Relaxed structures from a DFT study of Fe on Mo's site beside a vacancy of S in free-standing monolayer 2H-MoS2

They can include metastable forms and reference structures, such as a clean host or a free molecule. Learned potentials proposed many of the starting structures, and made any amorphous part.

A slab (FeMo35S71, charge +2, net moment 2 μB), relaxed in r2SCAN+rVV10:
107
Lattice="19.0338 0 0 -9.5169 16.4837 0 0 0 19" pbc="T T F"
S 3.183 1.863 7.919
S 15.85 1.863 7.916
S -1.619 4.592 7.929
S 1.619 4.592 7.931
S -6.332 12.79 7.942
S 6.33 12.79 7.941
S 9.517 12.777 7.937
S -7.939 15.516 7.89
S 7.938 15.516 7.889
S -4.758 15.569 7.938
S 4.757 15.569 7.937
S 6.35 1.848 7.964
S 9.516 1.842 7.979
S 12.682 1.848 7.963
S 4.773 4.589 7.985
S 7.934 4.585 7.993
S 11.097 4.585 7.991
S 14.259 4.589 7.983
S -3.184 7.328 7.978
S -0.001 7.321 7.971
S 3.183 7.327 7.979
S 6.35 7.321 7.991
S 9.516 7.317 7.996
S 12.682 7.322 7.99
S 7.929 10.05 7.976
S 11.103 10.05 7.976
S -4.762 10.062 7.977
S -1.589 10.069 7.972
S 1.588 10.069 7.972
S 4.76 10.061 7.978
S -3.17 12.816 7.96
S -0.001 12.821 7.966
S 3.169 12.816 7.959
S -1.587 15.576 7.963
S 1.585 15.576 7.962
S -0.001 1.703 8.218
Fe 9.515 16.219 9.338
Mo 3.143 0.012 9.457
Mo 6.332 0.012 9.51
Mo 9.517 0.005 9.525
Mo 12.701 0.012 9.509
Mo 15.89 0.012 9.454
Mo 4.757 2.746 9.524
Mo 7.928 2.748 9.54
Mo 11.105 2.748 9.539
Mo 14.276 2.746 9.522
Mo -1.62 2.81 9.465
Mo 1.618 2.81 9.466
Mo -3.174 5.496 9.538
Mo 0 5.459 9.504
Mo 3.172 5.496 9.539
Mo 12.684 5.496 9.55
Mo -1.591 8.236 9.529
Mo 1.589 8.236 9.53
Mo 4.761 8.238 9.544
Mo 7.93 8.237 9.55
Mo 11.102 8.237 9.549
Mo 14.271 8.238 9.543
Mo -3.176 10.99 9.527
Mo -0.001 10.988 9.525
Mo 3.174 10.99 9.527
Mo 6.35 10.984 9.527
Mo 9.516 10.976 9.524
Mo 12.682 10.984 9.527
Mo -7.92 13.721 9.478
Mo -4.769 13.737 9.504
Mo -1.592 13.742 9.519
Mo 1.59 13.742 9.518
Mo 4.768 13.737 9.503
Mo 7.918 13.721 9.477
Mo 6.348 5.496 9.552
Mo 9.516 5.491 9.555
S -8.02 15.634 10.944
S 8.018 15.634 10.942
S 3.102 1.84 11.042
S 15.931 1.841 11.041
S 9.516 12.832 11.048
S -4.802 15.585 11.042
S 4.802 15.585 11.039
S 6.334 1.825 11.086
S 9.517 1.825 11.093
S 12.7 1.825 11.084
S -1.565 4.555 11.077
S 1.563 4.554 11.078
S 4.756 4.57 11.093
S 7.929 4.571 11.109
S 11.104 4.571 11.108
S 14.276 4.57 11.091
S -3.17 7.326 11.096
S -0.001 7.299 11.071
S 3.168 7.326 11.097
S 6.343 7.327 11.11
S 9.516 7.324 11.111
S 12.689 7.326 11.109
S -4.761 10.08 11.09
S -1.587 10.073 11.084
S 1.585 10.074 11.084
S 4.759 10.081 11.09
S 7.932 10.078 11.095
S 11.1 10.077 11.095
S -6.355 12.834 11.066
S -3.183 12.833 11.074
S -0.001 12.828 11.075
S 3.182 12.833 11.073
S 6.353 12.835 11.065
S -1.6 15.574 11.074
S 1.599 15.574 11.073

A slab (FeMo35S71, charge +2), relaxed in r2SCAN+rVV10:
107
Lattice="19.0338 0 0 -9.5169 16.4837 0 0 0 19" pbc="T T F"
S 3.151 1.86 7.924
S 15.882 1.859 7.924
S -1.606 4.551 7.943
S 1.605 4.551 7.944
S -6.349 12.815 7.935
S -3.177 12.819 7.947
S 3.176 12.819 7.947
S 6.348 12.814 7.935
S 9.516 12.801 7.925
S -7.987 15.571 7.908
S -4.78 15.576 7.943
S 4.779 15.576 7.942
S 7.987 15.571 7.908
S 6.332 1.845 7.967
S 9.516 1.84 7.969
S 12.701 1.845 7.967
S 4.761 4.577 7.979
S 7.93 4.582 7.979
S 11.103 4.582 7.979
S 14.272 4.577 7.978
S -3.18 7.314 7.971
S 0 7.308 7.965
S 3.179 7.313 7.971
S 6.347 7.32 7.975
S 9.516 7.321 7.976
S 12.685 7.32 7.975
S -4.766 10.067 7.963
S -1.591 10.064 7.96
S 1.59 10.064 7.96
S 4.765 10.067 7.963
S 7.932 10.062 7.96
S 11.101 10.062 7.959
S -0.001 12.82 7.953
S -1.593 15.576 7.955
S 1.591 15.576 7.955
S 0 1.712 8.072
Fe 9.517 16.364 9.338
Mo 3.112 0.009 9.47
Mo 6.326 0.008 9.506
Mo 9.516 0.001 9.515
Mo 12.707 0.008 9.506
Mo 15.921 0.008 9.469
Mo -1.575 2.74 9.486
Mo 1.574 2.739 9.487
Mo 4.736 2.74 9.532
Mo 7.926 2.747 9.529
Mo 11.107 2.747 9.528
Mo 14.297 2.74 9.531
Mo 0 5.452 9.501
Mo 3.168 5.484 9.534
Mo 6.343 5.492 9.538
Mo 9.516 5.493 9.537
Mo 12.69 5.492 9.538
Mo 15.865 5.484 9.533
Mo -1.588 8.231 9.517
Mo 1.587 8.231 9.518
Mo 4.761 8.24 9.528
Mo 7.931 8.242 9.53
Mo 11.102 8.242 9.53
Mo 14.271 8.24 9.527
Mo -3.179 10.991 9.511
Mo -0.001 10.986 9.509
Mo 3.177 10.991 9.511
Mo 6.356 10.996 9.511
Mo 9.516 10.991 9.509
Mo 12.677 10.996 9.511
Mo -4.776 13.74 9.493
Mo -1.594 13.739 9.505
Mo 1.592 13.739 9.505
Mo 4.775 13.74 9.493
Mo 7.944 13.754 9.47
Mo 11.089 13.755 9.471
S -8.068 15.675 10.937
S 8.067 15.674 10.937
S 3.097 1.817 11.048
S 15.936 1.816 11.047
S 9.516 12.846 11.045
S -4.81 15.577 11.036
S 4.809 15.577 11.035
S 6.331 1.821 11.075
S 9.517 1.824 11.08
S 12.702 1.821 11.074
S -1.555 4.524 11.052
S 1.554 4.524 11.052
S 4.753 4.573 11.086
S 7.93 4.573 11.092
S 11.103 4.573 11.092
S 14.28 4.572 11.085
S -3.169 7.327 11.08
S -0.001 7.301 11.066
S 3.168 7.327 11.08
S 6.345 7.331 11.09
S 9.516 7.329 11.09
S 12.688 7.331 11.089
S -4.766 10.086 11.072
S -1.588 10.074 11.067
S 1.587 10.074 11.067
S 4.765 10.086 11.072
S 7.934 10.086 11.076
S 11.099 10.086 11.076
S -3.187 12.83 11.059
S 0 12.823 11.06
S 3.186 12.83 11.059
S -6.37 12.85 11.051
S 6.369 12.85 11.051
S -1.599 15.567 11.062
S 1.598 15.567 11.062

A slab (FeMo35S71, charge +2, net moment 4 μB), relaxed in r2SCAN+rVV10:
107
Lattice="19.0338 0 0 -9.5169 16.4837 0 0 0 19" pbc="T T F"
S 15.83 1.849 7.92
S 3.201 1.851 7.919
S -1.617 4.584 7.946
S 1.615 4.583 7.947
S -6.326 12.788 7.945
S 6.321 12.787 7.946
S 9.516 12.79 7.948
S -7.916 15.508 7.896
S 7.909 15.504 7.895
S -4.746 15.561 7.939
S 4.742 15.56 7.94
S 6.355 1.845 7.965
S 9.516 1.838 7.977
S 12.676 1.845 7.965
S 4.771 4.593 7.984
S 7.934 4.587 7.989
S 11.098 4.587 7.989
S 14.261 4.592 7.984
S -3.182 7.328 7.985
S -0.001 7.318 7.982
S 3.179 7.328 7.985
S 6.349 7.327 7.991
S 9.516 7.324 7.993
S 12.683 7.326 7.99
S -4.76 10.062 7.982
S -1.589 10.067 7.979
S 1.585 10.067 7.979
S 4.757 10.062 7.982
S 7.929 10.059 7.979
S 11.102 10.059 7.979
S -3.168 12.812 7.966
S -0.002 12.816 7.973
S 3.164 12.811 7.967
S -1.583 15.57 7.965
S 1.58 15.569 7.965
S -0.002 1.649 8.304
Fe 9.512 16.139 9.348
Mo 3.177 0.023 9.459
Mo 6.339 0.006 9.51
Mo 9.515 0 9.525
Mo 12.691 0.006 9.511
Mo 15.854 0.021 9.46
Mo 4.764 2.748 9.521
Mo 7.933 2.75 9.535
Mo 14.267 2.747 9.521
Mo 1.633 2.789 9.468
Mo 11.099 2.75 9.536
Mo 17.399 2.789 9.468
Mo -3.176 5.499 9.542
Mo -0.002 5.463 9.517
Mo 3.174 5.498 9.542
Mo 6.347 5.499 9.546
Mo 9.515 5.494 9.549
Mo 12.685 5.498 9.547
Mo -1.589 8.236 9.535
Mo 1.586 8.236 9.535
Mo 4.76 8.238 9.545
Mo 7.931 8.242 9.547
Mo 11.1 8.242 9.547
Mo 14.27 8.238 9.544
Mo -3.175 10.989 9.532
Mo -0.002 10.985 9.531
Mo 3.172 10.988 9.532
Mo 6.344 10.984 9.531
Mo 9.515 10.982 9.527
Mo 12.686 10.985 9.531
Mo -7.903 13.724 9.484
Mo -4.765 13.732 9.508
Mo -1.588 13.739 9.522
Mo 1.585 13.739 9.523
Mo 4.76 13.731 9.509
Mo 7.9 13.721 9.484
S -8 15.632 10.947
S 7.994 15.627 10.949
S 3.128 1.835 11.046
S 15.904 1.835 11.047
S 9.516 12.843 11.048
S -4.788 15.581 11.043
S 4.785 15.58 11.044
S 6.339 1.826 11.078
S 9.516 1.826 11.088
S 12.692 1.825 11.079
S -1.571 4.545 11.078
S 1.569 4.544 11.077
S 4.759 4.573 11.089
S 7.93 4.574 11.1
S 11.101 4.574 11.101
S 14.272 4.572 11.089
S -3.172 7.325 11.096
S -0.001 7.301 11.077
S 3.169 7.325 11.096
S 6.345 7.328 11.104
S 9.516 7.327 11.105
S 12.686 7.328 11.104
S -4.761 10.079 11.091
S -1.588 10.072 11.087
S 1.584 10.072 11.088
S 4.758 10.078 11.092
S 7.932 10.081 11.094
S 11.099 10.081 11.094
S -6.349 12.832 11.072
S -3.18 12.829 11.076
S -0.002 12.825 11.079
S 3.176 12.828 11.076
S 6.344 12.83 11.072
S -1.597 15.571 11.074
S 1.593 15.571 11.075

A slab (FeMo35S71), relaxed in r2SCAN+rVV10:
107
Lattice="19.0338 0 0 -9.5169 16.4837 0 0 0 19" pbc="T T F"
S 3.169 1.844 7.919
S 15.868 1.839 7.918
S -1.593 4.567 7.922
S 1.595 4.557 7.927
S -6.341 12.815 7.947
S 6.337 12.809 7.944
S 9.517 12.805 7.934
S -7.962 15.566 7.905
S -4.758 15.568 7.94
S 4.754 15.565 7.941
S 7.946 15.558 7.9
S -0.001 1.676 8.037
S 6.343 1.841 7.967
S 9.517 1.838 7.981
S 12.692 1.84 7.966
S 4.76 4.58 7.976
S 7.93 4.582 7.989
S 11.104 4.581 7.988
S 14.275 4.579 7.975
S -3.175 7.318 7.974
S 0.001 7.325 7.961
S 3.174 7.315 7.975
S 6.345 7.323 7.986
S 9.517 7.323 7.99
S 12.689 7.323 7.986
S -4.761 10.068 7.977
S -1.589 10.071 7.971
S 1.587 10.07 7.971
S 4.759 10.065 7.977
S 7.93 10.065 7.975
S 11.104 10.066 7.975
S -3.172 12.818 7.965
S -0.001 12.82 7.97
S 3.168 12.816 7.964
S -1.586 15.572 7.967
S 1.584 15.572 7.968
Fe 9.51 16.309 9.307
Mo 1.543 2.745 9.445
Mo -1.541 2.758 9.441
Mo 3.151 0.022 9.462
Mo 6.332 0.005 9.513
Mo 9.516 0.001 9.528
Mo 12.7 0.004 9.513
Mo 15.883 0.009 9.464
Mo 4.742 2.745 9.516
Mo 7.924 2.746 9.537
Mo 11.11 2.745 9.536
Mo 14.295 2.743 9.514
Mo -3.156 5.476 9.523
Mo 0.001 5.466 9.495
Mo 3.156 5.474 9.525
Mo 6.339 5.492 9.542
Mo 9.517 5.493 9.547
Mo 12.696 5.492 9.541
Mo -4.756 8.237 9.536
Mo -1.586 8.234 9.523
Mo 1.586 8.233 9.523
Mo 4.755 8.235 9.537
Mo 7.929 8.243 9.542
Mo 11.104 8.243 9.542
Mo -6.351 10.999 9.525
Mo -3.175 10.99 9.526
Mo -0.001 10.987 9.525
Mo 3.173 10.989 9.526
Mo 6.348 10.995 9.524
Mo 9.516 10.996 9.519
Mo -4.769 13.743 9.506
Mo -1.59 13.74 9.522
Mo 1.588 13.738 9.522
Mo 4.765 13.739 9.505
Mo -7.938 13.76 9.472
Mo 7.933 13.754 9.47
S -8.061 15.7 10.912
S 8.05 15.684 10.914
S 3.082 1.836 11.036
S 15.958 1.831 11.031
S 9.516 12.862 11.045
S -4.8 15.585 11.045
S 4.796 15.579 11.045
S 6.321 1.825 11.08
S 9.517 1.828 11.089
S 12.714 1.825 11.079
S -1.533 4.518 11.059
S 1.533 4.513 11.06
S 4.74 4.564 11.084
S 7.925 4.573 11.098
S 11.11 4.573 11.098
S 14.296 4.563 11.082
S -3.16 7.308 11.083
S 0 7.299 11.064
S 3.159 7.306 11.084
S 6.339 7.326 11.097
S 9.517 7.329 11.1
S 12.695 7.325 11.097
S -4.762 10.081 11.084
S -1.587 10.068 11.079
S 1.585 10.068 11.08
S 4.76 10.079 11.084
S 7.933 10.089 11.086
S 11.1 10.089 11.086
S -3.185 12.831 11.073
S -0.001 12.823 11.077
S 3.182 12.828 11.073
S -6.37 12.859 11.06
S 6.366 12.853 11.059
S -1.599 15.572 11.076
S 1.598 15.571 11.076

A slab (FeMo35S71, net moment 2 μB), relaxed in r2SCAN+rVV10:
107
Lattice="19.0338 0 0 -9.5169 16.4837 0 0 0 19" pbc="T T F"
S 3.188 1.847 7.906
S 15.845 1.847 7.905
S -1.598 4.554 7.933
S 1.597 4.553 7.934
S -6.333 12.809 7.946
S 6.332 12.809 7.946
S 9.517 12.815 7.946
S -7.942 15.552 7.903
S -4.745 15.563 7.929
S 4.744 15.563 7.929
S 7.941 15.552 7.902
S 6.349 1.843 7.958
S 9.516 1.839 7.97
S 12.684 1.843 7.958
S 4.763 4.587 7.972
S 7.932 4.587 7.982
S 11.101 4.587 7.982
S 14.269 4.587 7.971
S -3.174 7.315 7.977
S 0 7.311 7.969
S 3.173 7.315 7.977
S 6.346 7.328 7.985
S 9.516 7.33 7.988
S 12.687 7.329 7.985
S -4.759 10.065 7.978
S -1.587 10.062 7.973
S 1.586 10.062 7.973
S 4.758 10.065 7.978
S 7.93 10.072 7.978
S 11.102 10.072 7.978
S -3.167 12.811 7.961
S 0 12.813 7.965
S 3.166 12.811 7.961
S -1.582 15.568 7.958
S 1.581 15.568 7.958
S -0.001 1.666 8.071
Fe 9.516 16.275 9.338
Mo 1.578 2.726 9.442
Mo 17.455 2.727 9.441
Mo 3.179 0.033 9.452
Mo 6.34 0.003 9.503
Mo 9.516 0.001 9.518
Mo 12.693 0.003 9.503
Mo 15.854 0.033 9.452
Mo 4.751 2.75 9.51
Mo 7.928 2.749 9.528
Mo 11.105 2.749 9.527
Mo 14.281 2.75 9.51
Mo -3.162 5.475 9.526
Mo -0.001 5.454 9.506
Mo 3.161 5.475 9.526
Mo 6.342 5.496 9.538
Mo 9.516 5.497 9.542
Mo 12.69 5.496 9.537
Mo -4.756 8.236 9.537
Mo -1.585 8.227 9.527
Mo 1.584 8.227 9.527
Mo 4.755 8.236 9.538
Mo 7.929 8.248 9.542
Mo 11.103 8.248 9.542
Mo -6.346 10.997 9.527
Mo -3.171 10.986 9.526
Mo 0 10.982 9.525
Mo 3.17 10.986 9.526
Mo 6.346 10.997 9.527
Mo 9.516 11.002 9.524
Mo -4.761 13.74 9.503
Mo -1.587 13.736 9.517
Mo 1.586 13.736 9.517
Mo 4.76 13.74 9.503
Mo -7.917 13.755 9.479
Mo 7.916 13.755 9.479
S -8.022 15.687 10.927
S 8.021 15.687 10.927
S 3.111 1.83 11.037
S 15.922 1.83 11.036
S 9.517 12.87 11.049
S -4.787 15.585 11.04
S 4.786 15.585 11.04
S 6.33 1.826 11.07
S 9.517 1.827 11.08
S 12.703 1.826 11.069
S -1.551 4.502 11.055
S 1.549 4.502 11.055
S 4.747 4.566 11.081
S 7.927 4.574 11.092
S 11.106 4.574 11.092
S 14.285 4.567 11.081
S -3.163 7.305 11.086
S 0 7.289 11.071
S 3.162 7.305 11.086
S 6.341 7.327 11.096
S 9.516 7.331 11.098
S 12.692 7.327 11.096
S -4.759 10.078 11.085
S -1.585 10.064 11.081
S 1.584 10.064 11.081
S 4.758 10.078 11.085
S 7.932 10.092 11.088
S 11.1 10.092 11.088
S -3.178 12.829 11.07
S 0 12.822 11.074
S 3.178 12.829 11.07
S -6.354 12.853 11.064
S 6.353 12.853 11.064
S -1.595 15.571 11.068
S 1.594 15.571 11.068

A slab (FeMo35S71, net moment 4 μB), relaxed in r2SCAN+rVV10:
107
Lattice="19.0338 0 0 -9.5169 16.4837 0 0 0 19" pbc="T T F"
S 3.186 1.848 7.912
S 15.846 1.847 7.913
S -1.616 4.614 7.918
S 1.614 4.613 7.919
S -6.331 12.788 7.944
S 6.328 12.788 7.944
S 9.516 12.765 7.949
S -7.943 15.507 7.9
S 7.94 15.505 7.899
S -4.762 15.561 7.941
S 4.76 15.561 7.942
S 6.345 1.841 7.964
S 9.516 1.836 7.977
S 12.687 1.841 7.964
S 4.765 4.591 7.976
S 7.931 4.58 7.986
S 11.101 4.58 7.986
S 14.268 4.59 7.977
S -3.18 7.339 7.972
S -0.001 7.341 7.965
S 3.178 7.339 7.972
S 6.344 7.322 7.986
S 9.516 7.316 7.99
S 12.688 7.322 7.986
S 7.925 10.05 7.979
S 11.107 10.05 7.979
S -4.756 10.066 7.977
S -1.587 10.079 7.972
S 1.585 10.079 7.972
S 4.754 10.065 7.977
S -3.17 12.817 7.966
S -0.001 12.824 7.969
S 3.168 12.817 7.966
S -1.588 15.572 7.966
S 1.586 15.572 7.966
S -0.001 1.708 8.252
Mo -1.621 2.825 9.444
Mo 1.619 2.824 9.444
Fe 9.514 16.198 9.364
Mo 3.156 0.016 9.46
Mo 6.33 0.003 9.511
Mo 9.516 0.002 9.526
Mo 12.702 0.003 9.511
Mo 15.875 0.014 9.46
Mo 4.751 2.75 9.514
Mo 7.926 2.744 9.534
Mo 11.106 2.744 9.534
Mo 14.282 2.75 9.514
Mo -3.17 5.51 9.528
Mo -0.001 5.489 9.5
Mo 3.168 5.51 9.528
Mo 6.343 5.493 9.541
Mo 9.516 5.488 9.546
Mo 12.689 5.493 9.541
Mo -4.758 8.242 9.539
Mo -1.589 8.247 9.526
Mo 1.587 8.247 9.526
Mo 4.756 8.241 9.539
Mo 7.927 8.232 9.543
Mo 11.105 8.232 9.544
Mo -6.34 10.982 9.529
Mo -3.173 10.991 9.529
Mo -0.001 10.994 9.527
Mo 3.171 10.991 9.529
Mo 6.338 10.982 9.529
Mo 9.516 10.965 9.527
Mo -4.768 13.733 9.509
Mo -1.59 13.741 9.522
Mo 1.588 13.741 9.522
Mo 4.766 13.733 9.509
Mo 7.92 13.684 9.487
Mo 11.111 13.684 9.487
S 3.1 1.835 11.035
S 15.933 1.835 11.035
S -8.019 15.622 10.955
S -4.804 15.582 11.044
S 4.801 15.581 11.044
S 8.016 15.62 10.955
S 6.325 1.826 11.076
S 9.516 1.826 11.088
S 12.707 1.826 11.077
S -1.564 4.567 11.067
S 1.563 4.566 11.067
S 4.747 4.572 11.081
S 7.926 4.57 11.097
S 11.106 4.57 11.097
S 14.286 4.572 11.081
S -3.167 7.331 11.091
S -0.001 7.315 11.068
S 3.165 7.33 11.091
S 6.338 7.322 11.099
S 9.516 7.319 11.101
S 12.694 7.322 11.099
S -4.756 10.077 11.09
S -1.585 10.077 11.084
S 1.583 10.077 11.084
S 4.754 10.077 11.09
S 7.926 10.068 11.09
S 11.106 10.068 11.091
S -6.35 12.826 11.075
S -3.181 12.831 11.075
S -0.001 12.829 11.079
S 3.179 12.831 11.075
S 6.348 12.825 11.075
S 9.516 12.81 11.056
S -1.601 15.574 11.074
S 1.599 15.573 11.074

A slab (FeMo35S71, charge +1, net moment 1 μB), relaxed in r2SCAN+rVV10:
107
Lattice="19.0338 0 0 -9.5169 16.4837 0 0 0 19" pbc="T T F"
S 3.167 1.854 7.915
S 15.867 1.854 7.915
S -1.602 4.56 7.922
S 1.601 4.56 7.922
S -6.342 12.812 7.942
S 6.34 12.811 7.943
S 9.516 12.802 7.935
S -7.967 15.563 7.904
S -4.76 15.569 7.933
S 4.759 15.568 7.935
S 7.965 15.562 7.903
S -0.001 1.712 8.035
S 6.343 1.844 7.96
S 9.517 1.84 7.973
S 12.691 1.844 7.961
S 4.763 4.58 7.972
S 7.931 4.583 7.982
S 11.102 4.583 7.982
S 14.27 4.58 7.972
S -3.178 7.316 7.969
S 0 7.318 7.957
S 3.177 7.316 7.969
S 6.347 7.323 7.98
S 9.516 7.323 7.985
S 12.686 7.322 7.98
S -4.763 10.066 7.971
S -1.59 10.068 7.964
S 1.588 10.068 7.964
S 4.762 10.066 7.971
S 7.93 10.064 7.971
S 11.102 10.063 7.971
S -3.173 12.818 7.957
S -0.001 12.82 7.962
S 3.171 12.817 7.957
S -1.587 15.574 7.96
S 1.586 15.574 7.96
Fe 9.514 16.348 9.335
Mo -1.557 2.752 9.448
Mo 1.556 2.752 9.447
Mo 3.145 0.019 9.456
Mo 6.331 0.008 9.506
Mo 9.517 0.003 9.52
Mo 12.701 0.008 9.507
Mo 15.888 0.019 9.456
Mo 4.744 2.745 9.514
Mo 7.925 2.747 9.531
Mo 11.108 2.747 9.531
Mo 14.29 2.745 9.515
Mo -3.162 5.476 9.522
Mo 0 5.454 9.49
Mo 3.161 5.476 9.522
Mo 6.341 5.493 9.537
Mo 9.516 5.493 9.541
Mo 12.692 5.493 9.537
Mo -1.588 8.231 9.517
Mo 1.587 8.231 9.518
Mo 4.757 8.236 9.532
Mo 7.93 8.242 9.538
Mo 11.103 8.242 9.537
Mo 14.276 8.236 9.531
Mo -3.176 10.989 9.52
Mo -0.001 10.986 9.518
Mo 3.174 10.989 9.52
Mo 6.351 10.995 9.521
Mo 9.517 10.993 9.519
Mo 12.682 10.995 9.521
Mo -4.771 13.743 9.501
Mo -1.591 13.74 9.514
Mo 1.59 13.74 9.514
Mo 4.769 13.742 9.501
Mo 7.934 13.75 9.476
Mo -7.936 13.75 9.476
S -8.046 15.688 10.926
S 8.044 15.686 10.928
S 3.085 1.833 11.033
S 15.948 1.833 11.034
S 9.516 12.853 11.049
S -4.801 15.586 11.04
S 4.8 15.585 11.039
S 6.325 1.826 11.076
S 9.517 1.828 11.084
S 12.709 1.826 11.076
S -1.543 4.519 11.053
S 1.542 4.518 11.053
S 4.745 4.566 11.081
S 7.926 4.574 11.094
S 11.107 4.574 11.095
S 14.288 4.566 11.082
S -3.163 7.31 11.08
S -0.001 7.292 11.058
S 3.162 7.31 11.08
S 6.34 7.326 11.094
S 9.516 7.328 11.097
S 12.693 7.326 11.094
S -4.762 10.079 11.079
S -1.587 10.068 11.073
S 1.585 10.067 11.073
S 4.76 10.08 11.08
S 7.933 10.085 11.084
S 11.101 10.085 11.084
S -3.184 12.831 11.066
S -0.001 12.823 11.07
S 3.183 12.83 11.067
S -6.364 12.852 11.059
S 6.363 12.852 11.059
S -1.599 15.572 11.068
S 1.598 15.572 11.069

A slab (FeMo35S71, charge +1, net moment 3 μB), relaxed in r2SCAN+rVV10:
107
Lattice="19.0338 0 0 -9.5169 16.4837 0 0 0 19" pbc="T T F"
S 3.201 1.852 7.915
S 15.832 1.852 7.915
S -1.615 4.581 7.942
S 1.614 4.58 7.942
S -6.324 12.791 7.946
S 6.324 12.791 7.946
S 9.516 12.794 7.949
S -7.918 15.513 7.897
S 7.916 15.513 7.897
S -4.747 15.564 7.938
S 4.745 15.563 7.938
S 6.355 1.845 7.962
S 9.516 1.839 7.974
S 12.678 1.845 7.962
S 4.771 4.593 7.981
S 7.934 4.586 7.985
S 11.099 4.586 7.985
S 14.262 4.592 7.981
S -3.18 7.326 7.98
S -0.001 7.316 7.977
S 3.179 7.325 7.98
S 6.348 7.326 7.987
S 9.516 7.325 7.99
S 12.685 7.326 7.987
S -4.758 10.063 7.979
S -1.587 10.065 7.976
S 1.586 10.065 7.976
S 4.757 10.063 7.98
S 7.93 10.06 7.978
S 11.103 10.06 7.978
S -3.166 12.812 7.964
S 0 12.816 7.969
S 3.165 12.812 7.964
S -1.583 15.57 7.962
S 1.582 15.57 7.962
S -0.001 1.659 8.275
Fe 9.516 16.156 9.351
Mo 3.175 0.025 9.46
Mo 6.341 0.006 9.509
Mo 9.516 0.002 9.523
Mo 12.692 0.006 9.509
Mo 15.858 0.024 9.46
Mo 7.931 2.749 9.533
Mo 11.102 2.749 9.533
Mo 1.636 2.784 9.468
Mo 4.766 2.751 9.52
Mo 14.267 2.751 9.519
Mo 17.397 2.785 9.467
Mo -3.173 5.496 9.539
Mo -0.001 5.462 9.516
Mo 3.172 5.496 9.539
Mo 6.349 5.498 9.544
Mo 9.516 5.495 9.546
Mo 12.684 5.498 9.544
Mo -1.589 8.233 9.533
Mo 1.588 8.233 9.533
Mo 4.759 8.238 9.542
Mo 7.93 8.242 9.545
Mo 11.102 8.242 9.545
Mo 14.274 8.238 9.542
Mo -3.172 10.987 9.53
Mo -0.001 10.985 9.529
Mo 3.171 10.987 9.53
Mo 6.345 10.986 9.53
Mo 9.516 10.984 9.526
Mo 12.687 10.986 9.53
Mo -7.903 13.727 9.485
Mo -4.761 13.735 9.508
Mo -1.588 13.738 9.521
Mo 1.587 13.738 9.521
Mo 4.76 13.734 9.508
Mo 7.902 13.727 9.485
S -7.999 15.634 10.95
S 7.997 15.634 10.95
S 3.13 1.837 11.049
S 15.903 1.836 11.049
S 9.516 12.845 11.048
S -4.787 15.583 11.045
S 4.785 15.582 11.045
S 6.34 1.826 11.08
S 9.516 1.827 11.087
S 12.693 1.827 11.079
S -1.57 4.544 11.079
S 1.569 4.543 11.079
S 4.759 4.573 11.089
S 7.931 4.574 11.1
S 11.102 4.574 11.1
S 14.274 4.572 11.089
S -3.17 7.322 11.097
S -0.001 7.3 11.077
S 3.169 7.322 11.097
S 6.344 7.328 11.103
S 9.516 7.327 11.103
S 12.688 7.328 11.103
S -4.758 10.078 11.091
S -1.586 10.07 11.087
S 1.584 10.07 11.087
S 4.757 10.078 11.091
S 7.933 10.081 11.093
S 11.1 10.081 11.093
S -6.346 12.833 11.071
S -3.178 12.829 11.076
S -0.001 12.824 11.079
S 3.177 12.829 11.076
S 6.345 12.833 11.071
S -1.595 15.572 11.074
S 1.594 15.572 11.074
